Relaxed structures from a DFT study of interstitial H near the interface of HfO2/SiO2 on Si0.75Ge0.25(001) strained to Si

They can include metastable forms and reference structures, such as a clean host or a free molecule. Learned potentials proposed many of the starting structures, and made any amorphous part.

A periodic cell (Ge22H5Hf33O130Si100, charge -1), relaxed in r2SCAN:
290
Lattice="10.8885 0 0 0 10.8885 0 1.0626 -0.3853 38.1647" pbc="T T T"
O 3.032 2.487 -0.002
O 8.368 8.091 0.12
Si 9.453 9.304 0.217
Si 1.653 1.629 0.297
Si 7.252 6.944 0.424
Si 2.017 7.218 0.351
Si 4.168 9.457 0.373
Si 9.153 3.546 0.514
Si 7.413 1.875 0.588
Si 0.249 8.229 1.541
Si 8.488 0.084 1.629
Si 5.63 2.982 1.616
Si 3.037 5.527 1.606
Ge 2.917 0.077 1.657
Ge 0.132 2.722 1.716
Ge 5.656 8.159 1.66
Ge 8.353 5.371 1.777
Si 4.42 1.461 2.953
Ge 1.584 4.194 2.993
Si 9.857 6.796 2.974
Si 1.593 9.52 3.026
Ge 7.068 9.607 3.003
Si 4.403 6.736 3.089
Si 9.83 1.271 3.158
Si 7.006 4.015 3.178
Si 5.651 0.046 4.388
Ge 2.992 2.743 4.365
Si 0.245 5.494 4.444
Si 2.985 8.147 4.372
Ge 8.456 8.156 4.373
Si 0.315 -0.046 4.493
Si 8.455 2.699 4.463
Si 5.737 5.432 4.519
Si 1.646 1.377 5.815
Si 7.045 1.354 5.76
Si 4.311 4.107 5.798
Si 9.807 4.084 5.82
Si 1.623 6.829 5.765
Si 7.087 6.821 5.837
Si 4.345 9.526 5.773
Si 9.796 9.517 5.795
Ge 5.667 2.705 7.145
Si 3.017 0.028 7.164
Ge 8.408 -0.005 7.159
Si 0.28 2.729 7.195
Ge 2.962 5.472 7.184
Si 8.458 5.463 7.185
Ge 0.236 8.134 7.177
Si 5.708 8.183 7.185
Si 9.789 1.365 8.544
Ge 1.619 9.56 8.549
Si 4.347 1.358 8.589
Si 1.608 4.096 8.578
Ge 7.042 4.111 8.551
Si 4.367 6.813 8.566
Si 9.775 6.79 8.61
Si 7.06 9.526 8.579
Si 5.738 0.019 9.946
Si 11.086 -0.009 9.925
Si 3.008 2.778 9.92
Ge 8.402 2.693 9.961
Si 11.144 5.438 9.965
Si 5.679 5.456 9.963
Ge 3.007 8.17 9.97
Si 8.412 8.173 9.958
Si 1.602 1.385 11.148
Si 9.745 4.105 11.297
Si 1.605 6.799 11.342
Si 7.032 6.82 11.302
Si 4.416 9.557 11.302
Si 7.045 1.335 11.41
Si 4.359 4.101 11.378
Si 9.742 9.534 11.369
Ge 3.002 0.098 12.53
Ge 11.098 2.649 12.557
Si 3.017 5.521 12.718
Ge 8.378 5.466 12.708
Si 11.138 8.168 12.701
Si 8.377 -0.033 12.812
Si 5.705 2.719 12.783
Ge 5.721 8.181 12.759
Ge 1.599 4.062 13.902
Si 1.685 9.585 13.894
Si 4.328 1.323 14.102
Si 9.806 1.312 14.081
Si 9.781 6.838 14.1
Si 7.025 4.096 14.176
Si 4.273 6.903 14.198
Ge 7.068 9.515 14.362
Si 2.671 2.489 15.247
Si 0.579 0.165 15.312
Si 8.748 2.963 15.336
Si 10.955 5.199 15.254
Si 3.292 8.757 15.374
Si 5.09 10.405 15.424
Si 5.873 5.749 15.457
Si 8.279 7.824 15.635
O 1.604 1.36 15.77
O 9.857 4.087 15.834
O 7.094 6.738 15.919
H 0.834 5.806 16.364
O 3.085 3.295 16.599
O 8.196 2.19 16.673
O 11.21 10.231 16.72
H 5.331 -0.06 16.835
O 2.5 8.633 16.848
O 5.134 5.395 16.875
O 8.922 8.076 17.137
Si 1.295 9.347 17.69
Si 2.605 3.372 18.137
O 6.484 3.538 18.072
Si 7.871 2.706 18.168
O 10.042 5.901 18.176
O 1.08 3.964 18.257
Si 5.323 4.644 18.28
Si 9.803 7.492 18.371
O 11.239 8.237 18.4
O 9.234 3.457 18.677
O 2.693 1.896 18.768
O 3.837 4.215 18.809
Si 10.511 4.48 18.82
O 1.972 10.253 18.852
O 7.463 1.482 19.12
O 5.952 5.574 19.453
Si 2.064 0.746 19.692
O 9.012 7.734 19.799
O 0.558 1.263 20.049
O 6.659 10.063 20.145
Si 7.526 0.538 20.413
O 10.729 4.73 20.395
O 9.119 0.245 20.62
O 2.917 0.56 21.048
Si 6.376 5.182 20.967
Si 10.386 1.026 21.22
O 7.818 4.523 21.247
Si 9.186 7.985 21.393
Hf 5.984 8.792 21.471
O 5.267 4.152 21.594
O 6.368 6.654 21.673
O 7.056 1.211 21.798
O 3.234 5.751 21.823
O 10.348 8.953 21.766
Hf 9.707 4.459 21.992
O 4.13 8.222 22.037
O 10.024 2.411 22.062
O 9.309 6.574 22.243
O 7.841 8.563 22.215
O 2.832 3.135 22.324
Si 3.87 4.357 22.349
O 1.531 7.689 22.315
O 11.048 0.279 22.5
Si 2.996 7.178 22.53
O 5.38 10.267 22.733
Hf 3.125 1.027 22.955
O 11.277 4.815 23.309
Hf 0.678 9.228 23.295
Hf 7.566 6.63 23.494
O 2.571 9.943 23.452
Hf 6.561 0.846 23.686
O 4.884 1.952 23.733
O 1.573 1.813 23.902
O 3.822 4.592 24.007
O 6.452 5.003 23.973
Hf 10.418 1.534 24.121
O 8.843 4.86 24.112
O 8.392 1.975 24.158
O 3.331 7.201 24.206
O 5.863 7.612 24.198
Hf 1.828 3.826 24.337
Hf 4.422 9.188 24.286
O 11.447 7.821 24.826
Hf 10.412 6.027 24.9
O 8.716 7.449 24.944
O 10.614 10.593 24.888
O 6.201 10.145 25.045
Hf 5.02 5.917 25.142
O 3.693 0.334 25.209
Hf 7.483 3.601 25.167
O 10.976 3.075 25.414
O 1.363 5.475 25.633
O 6.561 1.668 25.694
Hf 4.52 2.194 25.869
O 2.698 3.006 26.059
O 5.568 4.005 26.078
Hf 2.141 7.311 26.179
O 3.696 8.772 26.19
O 6.682 6.267 26.472
O 3.745 6.019 26.669
O 8.583 9.764 26.673
O 9.767 5.991 26.771
Hf 6.799 -0.251 26.909
Hf 8.279 7.582 26.94
Hf 10.5 10.419 26.949
O 1.43 0.773 26.994
O 1.258 9.116 27.027
O 7.976 3.757 27.056
Hf 2.991 10.47 27.066
O 9.895 1.452 27.175
Hf 0.911 2.712 27.318
O 4.671 0.883 27.494
O 6.478 8.807 27.701
Hf 6.487 4.913 28.045
O 1.938 6.911 28.235
O 9.945 7.938 28.183
O 7.245 1.134 28.33
O 10.36 3.913 28.354
Hf 8.854 2.492 28.533
O 2.208 3.794 28.471
O 4.876 3.674 28.591
Hf 3.36 5.466 28.667
O 7.989 6.182 28.706
Hf 9.921 5.845 28.921
O 5.209 6.384 29.007
O 2.726 9.739 29.033
O 10.583 10.331 29.02
Hf 11.685 8.504 29.144
Hf 5.57 1.882 29.331
O 0.868 1.865 29.482
O 7.273 3.471 29.545
Hf 5.764 8.323 29.539
O 5.402 10.488 29.792
O 3.691 1.511 30.011
Hf 2.304 2.959 30.348
O 11.048 6.911 30.264
O 9.233 1.871 30.425
O 2.875 5.096 30.543
O 7.373 8.237 30.531
Hf 10.847 0.478 30.746
Hf 3.607 10.378 30.664
O 9.505 4.656 30.891
O 4.386 8.469 31.009
O 11.711 9.344 31.046
O 5.812 2.474 31.346
Hf 7.891 3.226 31.554
O 1.886 0.843 31.712
O 1.013 3.667 31.808
Si 10.537 4.485 32.117
Si 7.689 8.389 32.111
O 3.448 3.344 32.198
O 7.033 4.909 32.219
Hf 11.132 7.846 32.317
O 9.834 0.113 32.447
O 2.364 7.176 32.387
O 9.139 7.793 32.356
O 7.445 9.923 32.529
Si 4.775 2.543 32.606
Hf 2.481 5.155 32.644
O 7.743 1.688 32.773
O 11.207 5.786 32.789
O 3.131 9.795 32.787
O 4.196 1.046 32.928
O 6.462 7.564 32.892
Si 8.368 0.249 33.12
Si 2.666 0.426 33.105
O 4.693 5.92 33.097
Hf 4.03 7.931 33.072
O 9.71 3.562 33.204
Si 6.345 5.913 33.25
O 5.396 3.253 33.918
O 11.127 8.747 34.073
O 1.815 0.69 34.41
O 2.448 5.236 34.603
O 8.216 0.102 34.743
O 7.169 5.818 34.652
Si 9.947 3.421 34.88
O 3.375 7.685 34.918
O 11.464 2.823 35.189
O 3.418 2.397 35.324
O 8.734 2.533 35.419
Si 5.02 2.77 35.444
O 9.642 4.922 35.381
O 9.211 7.475 35.38
Si 10.702 8.159 35.517
Si 1.889 1.857 35.558
Si 8.475 6.048 35.618
Si 2.418 6.529 35.587
O 6.156 1.625 35.687
Si 7.76 1.273 35.775
O 11.773 6.99 35.813
O 5.093 3.916 36.582
O 10.781 9.22 36.767
O 1.867 1.154 37.012
O 7.892 5.954 37.122
O 2.863 6.1 37.071
O 8.08 0.828 37.273
H 10.674 3.595 37.34
H 5.897 9.663 37.346
H 2.678 3.876 37.502
Si 4.105 3.737 37.908
O 4.079 8.031 38.027

A periodic cell (Ge22H5Hf33O130Si100, charge -1), relaxed in r2SCAN:
290
Lattice="10.8885 0 0 0 10.8885 0 1.0626 -0.3853 38.1647" pbc="T T T"
O 2.822 2.72 0.117
O 8.276 8.155 0.165
Si 3.913 9.242 0.236
Si 9.488 9.241 0.23
Si 1.562 1.713 0.321
Si 4.018 3.826 0.255
Si 1.808 6.922 0.392
Si 7.194 6.97 0.383
Si 7.479 1.782 0.487
Si 9.118 3.549 0.491
Ge 2.773 -0.013 1.521
Si 8.485 0.024 1.635
Si 5.646 2.731 1.627
Si 0.17 8.103 1.612
Ge 5.516 8.122 1.589
Ge 8.266 5.366 1.734
Si 3.025 5.452 1.688
Ge 10.921 2.713 1.767
Si 4.249 1.312 2.926
Ge 6.958 9.572 2.935
Ge 1.515 4.154 3.024
Si 9.737 6.747 3.02
Si 1.478 9.498 3.01
Si 6.882 4.062 3.141
Si 4.301 6.767 3.124
Si 9.726 1.264 3.184
Si 5.573 -0.004 4.369
Ge 2.891 2.674 4.364
Si 8.312 2.687 4.437
Ge 8.323 8.129 4.362
Si 2.881 8.167 4.386
Si 5.616 5.438 4.527
Si 0.16 5.46 4.458
Si 0.214 10.82 4.494
Si 6.935 1.331 5.75
Si 1.548 1.332 5.829
Si 4.217 4.061 5.783
Si 9.696 4.058 5.804
Si 1.529 6.817 5.764
Si 6.992 6.796 5.85
Si 4.251 9.514 5.783
Si 9.688 9.485 5.777
Ge 8.315 -0.026 7.144
Ge 5.575 2.682 7.147
Si 2.931 0.007 7.181
Si 11.062 2.701 7.182
Ge 2.871 5.444 7.166
Si 8.373 5.443 7.188
Ge 11.026 8.115 7.172
Si 5.614 8.163 7.188
Si 9.697 1.337 8.538
Ge 6.959 4.086 8.548
Ge 1.528 9.532 8.549
Si 4.258 1.341 8.597
Si 1.508 4.077 8.564
Si 4.274 6.785 8.558
Si 9.689 6.77 8.612
Si 6.972 9.508 8.575
Si 5.656 0.002 9.946
Si 11.002 -0.028 9.921
Si 2.916 2.765 9.914
Ge 8.322 2.672 9.959
Si 5.597 5.438 9.955
Si 11.062 5.422 9.964
Ge 2.922 8.144 9.965
Si 8.327 8.157 9.956
Si 1.519 1.367 11.142
Si 9.667 4.085 11.296
Si 1.528 6.78 11.343
Si 6.951 6.801 11.298
Si 4.335 9.534 11.296
Si 6.968 1.317 11.409
Si 4.277 4.087 11.371
Si 9.663 9.517 11.365
Ge 2.925 0.08 12.521
Ge 11.025 2.633 12.557
Ge 8.3 5.448 12.706
Si 2.946 5.51 12.716
Si 11.065 8.158 12.696
Si 8.307 -0.048 12.811
Si 5.63 2.707 12.776
Ge 5.649 8.166 12.757
Ge 1.533 4.047 13.895
Si 1.613 9.573 13.894
Si 4.256 1.306 14.087
Si 9.738 1.295 14.081
Si 9.712 6.823 14.086
Si 6.952 4.078 14.179
Si 4.206 6.889 14.198
Ge 7.004 9.498 14.358
Si 2.615 2.483 15.244
Si 10.891 5.19 15.242
Si 0.518 0.158 15.318
Si 8.683 2.945 15.336
Si 3.23 8.749 15.369
Si 5.027 10.394 15.412
Si 5.81 5.74 15.461
Si 8.228 7.811 15.635
O 1.541 1.359 15.757
O 9.789 4.08 15.809
O 7.039 6.727 15.9
H 0.775 5.802 16.343
O 3.051 3.289 16.584
O 8.158 2.172 16.677
O 11.165 10.232 16.727
H 5.266 -0.063 16.82
O 2.453 8.638 16.843
O 5.078 5.406 16.88
O 8.883 8.059 17.124
Si 1.255 9.352 17.702
O 6.472 3.566 18.033
Si 2.583 3.365 18.132
Si 7.845 2.715 18.172
O 1.059 3.963 18.237
O 10.015 5.894 18.161
Si 5.301 4.653 18.286
Si 9.768 7.484 18.368
O 11.202 8.232 18.389
O 2.674 1.883 18.744
O 9.221 3.453 18.658
O 3.818 4.202 18.802
Si 10.494 4.479 18.818
O 1.94 10.255 18.856
O 7.412 1.512 19.133
O 5.937 5.583 19.446
Si 2.056 0.749 19.702
O 8.984 7.737 19.79
O 0.558 1.282 20.058
O 6.656 10.078 20.145
Si 7.518 0.554 20.419
O 10.727 4.737 20.382
O 9.118 0.276 20.58
O 2.922 0.57 21.045
Si 6.392 5.205 20.962
Si 10.374 1.046 21.22
O 7.835 4.54 21.215
Si 9.197 8.005 21.382
Hf 5.995 8.815 21.491
O 5.287 4.174 21.588
O 6.399 6.681 21.655
O 10.379 8.962 21.713
O 7.074 1.219 21.811
O 3.25 5.768 21.809
Hf 9.714 4.475 21.997
O 4.137 8.241 21.987
O 10.022 2.433 22.056
O 9.322 6.594 22.23
O 7.867 8.594 22.217
O 2.862 3.148 22.318
Si 3.89 4.379 22.345
O 1.545 7.705 22.299
O 11.01 0.286 22.502
Si 3.013 7.201 22.51
O 5.374 10.302 22.738
Hf 3.158 1.046 22.96
O 11.295 4.827 23.295
Hf 0.688 9.243 23.276
O 2.576 9.961 23.441
Hf 7.59 6.664 23.494
Hf 6.578 0.865 23.706
O 4.913 1.986 23.741
O 1.585 1.822 23.875
O 3.838 4.623 23.998
O 6.474 5.034 23.951
Hf 10.433 1.548 24.133
O 8.864 4.884 24.1
O 8.408 1.999 24.157
O 3.356 7.233 24.182
O 5.881 7.65 24.166
Hf 1.846 3.839 24.328
Hf 4.43 9.219 24.29
O 11.468 7.839 24.806
Hf 10.436 6.047 24.892
O 8.745 7.478 24.936
O 10.634 10.607 24.891
Hf 5.043 5.946 25.124
O 6.216 10.167 25.053
O 3.715 0.359 25.186
Hf 7.5 3.627 25.158
O 11.006 3.093 25.41
O 1.39 5.496 25.614
O 6.586 1.691 25.702
Hf 4.549 2.22 25.885
O 2.722 3.023 26.042
O 5.59 4.034 26.056
Hf 2.16 7.333 26.167
O 3.717 8.793 26.182
O 6.715 6.284 26.444
O 3.769 6.049 26.645
O 8.594 9.8 26.674
O 9.805 6.019 26.762
Hf 6.801 -0.227 26.928
Hf 8.304 7.614 26.935
O 1.45 0.795 26.979
O 8.007 3.778 27.041
O 1.278 9.136 27.009
Hf 10.514 10.434 26.954
Hf 3.006 10.493 27.051
O 9.925 1.474 27.176
Hf 0.947 2.734 27.325
O 4.696 0.89 27.487
O 6.501 8.812 27.685
Hf 6.521 4.934 28.029
O 1.961 6.931 28.219
O 9.975 7.98 28.162
O 7.278 1.164 28.333
O 10.396 3.942 28.349
Hf 8.888 2.518 28.53
O 2.261 3.807 28.458
O 4.928 3.668 28.563
Hf 3.387 5.49 28.649
O 8.025 6.205 28.682
Hf 9.959 5.88 28.912
O 5.248 6.387 28.978
O 2.748 9.772 28.999
O 10.622 10.363 29.023
Hf 0.834 8.536 29.139
Hf 5.618 1.91 29.364
O 0.934 1.896 29.476
O 7.313 3.503 29.547
Hf 5.8 8.323 29.531
O 5.449 10.51 29.77
O 3.751 1.541 30.035
O 11.078 6.957 30.251
O 9.287 1.906 30.418
Hf 2.368 3.001 30.364
O 2.931 5.111 30.514
O 7.423 8.22 30.504
Hf 3.646 10.383 30.633
Hf 10.919 0.52 30.738
O 9.541 4.698 30.88
O 4.398 8.485 30.944
O 0.908 9.396 31.036
O 5.863 2.546 31.389
Hf 7.939 3.278 31.552
O 1.952 0.922 31.735
O 1.055 3.726 31.791
Si 10.581 4.54 32.103
Si 7.746 8.436 32.074
O 3.512 3.412 32.218
O 7.085 4.954 32.227
Hf 11.208 7.909 32.339
O 9.905 0.148 32.433
O 2.4 7.233 32.375
O 9.206 7.891 32.361
O 7.488 9.993 32.411
Si 4.843 2.645 32.671
Hf 2.517 5.223 32.651
O 3.242 9.886 32.747
O 7.811 1.735 32.779
O 11.219 5.849 32.777
O 6.532 7.633 32.885
O 4.282 1.157 33.032
Si 8.421 0.275 33.058
Si 2.773 0.507 33.105
O 4.76 5.981 33.095
Hf 4.066 7.986 33.11
O 9.76 3.6 33.19
Si 6.406 5.986 33.245
O 5.444 3.35 34.016
O 11.247 8.779 34.1
O 1.962 0.764 34.442
O 2.44 5.171 34.556
O 7.297 5.902 34.614
O 8.258 0.059 34.677
Si 9.998 3.411 34.85
O 3.451 7.765 34.885
O 11.514 2.844 35.184
O 8.801 2.488 35.393
O 9.692 4.877 35.424
O 9.457 7.42 35.434
O 3.496 2.528 35.497
Si 5.117 2.799 35.533
Si 10.973 8.094 35.542
O 6.196 1.56 35.633
Si 1.967 1.941 35.568
Si 8.591 6.07 35.595
Si 7.804 1.232 35.689
Si 2.8 6.33 35.708
O 1.236 7.046 35.821
H 4.244 5.943 35.918
O 5.461 3.728 36.832
O 10.918 9.154 36.828
O 1.844 1.247 37.03
O 7.922 5.976 37.079
O 8.108 0.762 37.199
H 5.591 9.4 37.163
H 10.687 3.589 37.34
O 2.454 5.655 37.289
O 3.829 7.765 38.002

A periodic cell (Ge22H5Hf33O130Si100, charge +1), relaxed in r2SCAN:
290
Lattice="10.8885 0 0 0 10.8885 0 1.0626 -0.3853 38.1647" pbc="T T T"
O 2.896 2.769 0.085
O 8.354 8.115 0.142
Si 4.091 3.881 0.2
Si 9.508 9.262 0.173
Si 4.133 9.361 0.243
Si 1.704 1.695 0.297
Si 8.92 3.661 0.331
Si 2.025 7.066 0.261
Si 7.25 6.959 0.4
Si 7.462 1.762 0.458
H 10.406 3.272 0.604
Ge 2.911 0.02 1.532
Si 0.283 8.153 1.478
Si 8.533 0.047 1.598
Si 5.693 2.794 1.608
Si 3.124 5.535 1.609
Ge 5.633 8.169 1.615
Ge 8.33 5.4 1.801
Ge 0.339 2.616 1.964
Si 4.326 1.384 2.937
Ge 1.654 4.295 3.045
Si 9.865 6.817 2.966
Si 1.543 9.537 2.956
Ge 7.042 9.622 2.959
Si 4.36 6.831 3.108
Si 9.71 1.3 3.179
Si 6.915 4.099 3.157
Ge 8.429 8.173 4.343
Si 5.64 0.05 4.373
Ge 2.978 2.735 4.382
Si 2.93 8.222 4.367
Si 0.276 -0.022 4.452
Si 8.344 2.745 4.454
Si 0.227 5.537 4.459
Si 5.658 5.495 4.523
Si 1.599 1.382 5.806
Si 6.991 1.373 5.767
Si 4.285 4.127 5.808
Si 9.758 4.113 5.79
Si 7.063 6.848 5.823
Si 1.597 6.881 5.77
Si 9.761 9.538 5.77
Si 4.306 9.564 5.769
Ge 8.377 0.014 7.144
Si 2.982 0.055 7.166
Si 0.227 2.747 7.168
Ge 5.634 2.73 7.159
Ge 2.924 5.498 7.177
Si 8.428 5.492 7.175
Ge 0.203 8.173 7.175
Si 5.676 8.21 7.167
Si 9.754 1.384 8.534
Ge 7.021 4.137 8.549
Si 4.305 1.385 8.591
Si 1.559 4.12 8.557
Si 4.339 6.836 8.553
Si 9.741 6.819 8.601
Si 7.025 9.548 8.567
Ge 1.589 9.585 8.552
Si 5.704 0.041 9.935
Si 11.054 0.016 9.919
Si 2.963 2.807 9.908
Si 8.375 8.196 9.949
Ge 8.376 2.713 9.957
Si 5.65 5.483 9.953
Si 11.108 5.462 9.953
Ge 2.98 8.188 9.962
Si 1.568 1.411 11.141
Si 9.716 4.127 11.293
Si 1.575 6.817 11.33
Si 7.002 6.842 11.298
Si 4.389 9.575 11.294
Si 7.013 1.354 11.4
Si 4.325 4.126 11.364
Si 9.71 9.556 11.358
Ge 2.973 0.118 12.515
Ge 11.069 2.671 12.554
Si 2.988 5.544 12.708
Ge 8.346 5.484 12.704
Si 11.108 8.188 12.686
Si 8.346 -0.015 12.803
Si 5.673 2.741 12.769
Ge 5.695 8.202 12.756
Ge 1.575 4.083 13.892
Si 1.658 9.604 13.876
Si 4.299 1.339 14.086
Si 9.778 1.327 14.07
Si 9.757 6.858 14.087
Si 6.994 4.11 14.169
Si 4.246 6.92 14.19
Ge 7.045 9.533 14.358
Si 2.649 2.51 15.239
Si 10.931 5.22 15.245
Si 0.552 0.179 15.303
Si 8.72 2.973 15.331
Si 3.265 8.775 15.361
Si 5.063 10.425 15.411
Si 5.844 5.763 15.455
Si 8.262 7.84 15.634
O 1.576 1.379 15.737
O 9.828 4.106 15.799
O 7.07 6.757 15.88
H 0.814 5.829 16.347
O 3.07 3.312 16.581
O 8.181 2.192 16.659
O 11.191 10.241 16.7
H 5.305 -0.03 16.817
O 2.473 8.645 16.821
O 5.114 5.417 16.869
O 8.905 8.079 17.125
Si 1.275 9.36 17.682
O 6.473 3.551 18.026
Si 2.594 3.382 18.128
Si 7.856 2.716 18.16
O 1.068 3.974 18.229
O 10.035 5.906 18.151
Si 5.315 4.653 18.274
Si 9.789 7.494 18.367
O 11.221 8.247 18.38
O 9.224 3.467 18.648
O 2.686 1.901 18.74
O 3.828 4.223 18.793
Si 10.502 4.487 18.808
O 1.965 10.266 18.828
O 7.441 1.501 19.116
O 5.956 5.574 19.442
Si 2.066 0.756 19.68
O 9.002 7.73 19.79
O 0.562 1.273 20.038
O 6.662 10.068 20.13
Si 7.526 0.543 20.404
O 10.726 4.735 20.377
O 9.123 0.254 20.583
O 2.926 0.564 21.027
Si 6.384 5.183 20.959
Si 10.385 1.027 21.203
O 7.828 4.525 21.229
Si 9.191 7.986 21.386
Hf 5.993 8.796 21.461
O 5.279 4.15 21.582
O 6.378 6.655 21.663
O 10.361 8.95 21.738
O 7.071 1.207 21.796
O 3.246 5.748 21.813
O 10.024 2.411 22.048
Hf 9.711 4.457 21.983
O 4.144 8.222 22.039
O 9.318 6.575 22.238
O 7.849 8.566 22.209
O 2.846 3.132 22.314
Si 3.883 4.356 22.339
O 1.544 7.69 22.299
O 11.041 0.275 22.484
Si 3.007 7.175 22.52
O 5.386 10.27 22.725
Hf 3.142 1.026 22.938
O 11.286 4.807 23.297
Hf 0.689 9.226 23.274
O 2.58 9.947 23.441
Hf 7.572 6.627 23.486
Hf 6.572 0.841 23.684
O 4.896 1.949 23.735
O 1.584 1.806 23.885
O 3.834 4.589 23.999
O 6.463 4.997 23.972
Hf 10.428 1.532 24.102
O 8.853 4.853 24.101
O 8.401 1.974 24.156
O 3.337 7.195 24.197
O 5.872 7.604 24.196
Hf 1.84 3.82 24.321
Hf 4.432 9.182 24.274
O 11.454 7.819 24.809
Hf 10.422 6.023 24.881
O 8.721 7.442 24.94
O 10.628 10.595 24.882
O 6.213 10.136 25.04
Hf 5.03 5.912 25.133
O 3.708 0.328 25.211
Hf 7.497 3.596 25.163
O 10.989 3.064 25.406
O 1.37 5.47 25.618
O 6.573 1.66 25.698
Hf 4.533 2.19 25.869
O 2.707 3.002 26.049
O 5.58 4.001 26.086
Hf 2.147 7.307 26.154
O 3.706 8.762 26.178
O 6.689 6.26 26.477
O 3.749 6.012 26.658
O 8.596 9.755 26.671
O 9.779 5.979 26.757
Hf 6.814 -0.258 26.901
Hf 8.287 7.572 26.931
Hf 10.514 10.409 26.932
O 1.446 0.765 27.002
O 1.27 9.108 27.017
Hf 3.012 10.464 27.049
O 7.985 3.741 27.06
O 9.915 1.44 27.183
Hf 0.927 2.704 27.296
O 4.678 0.882 27.507
O 6.485 8.805 27.708
Hf 6.495 4.9 28.039
O 1.927 6.888 28.218
O 9.963 7.928 28.17
O 7.254 1.114 28.344
O 10.379 3.895 28.354
Hf 8.863 2.479 28.523
O 2.226 3.779 28.468
O 4.888 3.651 28.609
Hf 3.365 5.46 28.635
O 8.013 6.15 28.699
Hf 9.944 5.839 28.89
O 5.209 6.375 28.997
O 2.761 9.7 29.013
O 10.61 10.319 29.023
Hf 0.823 8.498 29.119
Hf 5.582 1.86 29.347
O 0.917 1.849 29.507
Hf 5.75 8.314 29.532
O 7.282 3.449 29.555
O 5.389 10.463 29.813
O 3.716 1.485 30.06
Hf 2.352 2.955 30.339
O 11.053 6.924 30.267
O 9.261 1.861 30.425
O 2.896 5.104 30.529
O 7.365 8.18 30.514
Hf 10.887 0.474 30.729
Hf 3.583 10.34 30.669
O 9.518 4.643 30.887
O 4.387 8.45 31.045
O 0.918 9.345 31.034
O 5.839 2.483 31.391
Hf 7.913 3.22 31.534
O 1.931 0.838 31.774
O 1.05 3.674 31.791
Si 10.566 4.478 32.093
Si 7.693 8.386 32.08
O 3.49 3.367 32.219
O 7.077 4.904 32.253
Hf 11.146 7.844 32.268
O 9.867 0.069 32.425
O 2.374 7.196 32.411
O 9.154 7.83 32.36
O 7.44 9.935 32.45
Hf 2.498 5.168 32.592
Si 4.818 2.586 32.659
O 7.791 1.69 32.791
O 11.214 5.789 32.77
O 6.486 7.572 32.904
O 3.208 9.824 32.868
Si 8.392 0.224 33.055
O 4.247 1.115 33.069
O 4.709 5.924 33.091
Hf 4.039 7.934 33.097
Si 2.739 0.46 33.154
O 9.766 3.527 33.187
Si 6.357 5.923 33.242
O 5.423 3.317 33.994
O 11.193 8.691 34.076
O 1.928 0.764 34.49
O 2.414 5.16 34.568
O 8.247 0.036 34.685
O 7.146 5.842 34.678
Si 9.962 3.403 34.839
O 3.397 7.583 34.968
O 11.482 2.862 35.247
O 9.619 4.899 35.34
O 8.774 2.485 35.42
O 9.244 7.456 35.409
O 3.476 2.543 35.512
Si 5.104 2.793 35.511
Si 10.752 8.111 35.498
Si 1.946 1.957 35.592
Si 8.479 6.04 35.59
Si 2.423 6.418 35.575
Si 7.78 1.214 35.677
O 6.171 1.552 35.656
O 11.805 6.947 35.893
O 10.817 9.198 36.749
O 5.465 3.791 36.764
O 1.854 1.295 37.088
O 2.844 5.847 37.055
O 7.931 5.914 37.126
O 8.081 0.731 37.191
H 10.363 3.857 37.203
H 5.84 9.568 37.209
O 4.056 7.905 37.941
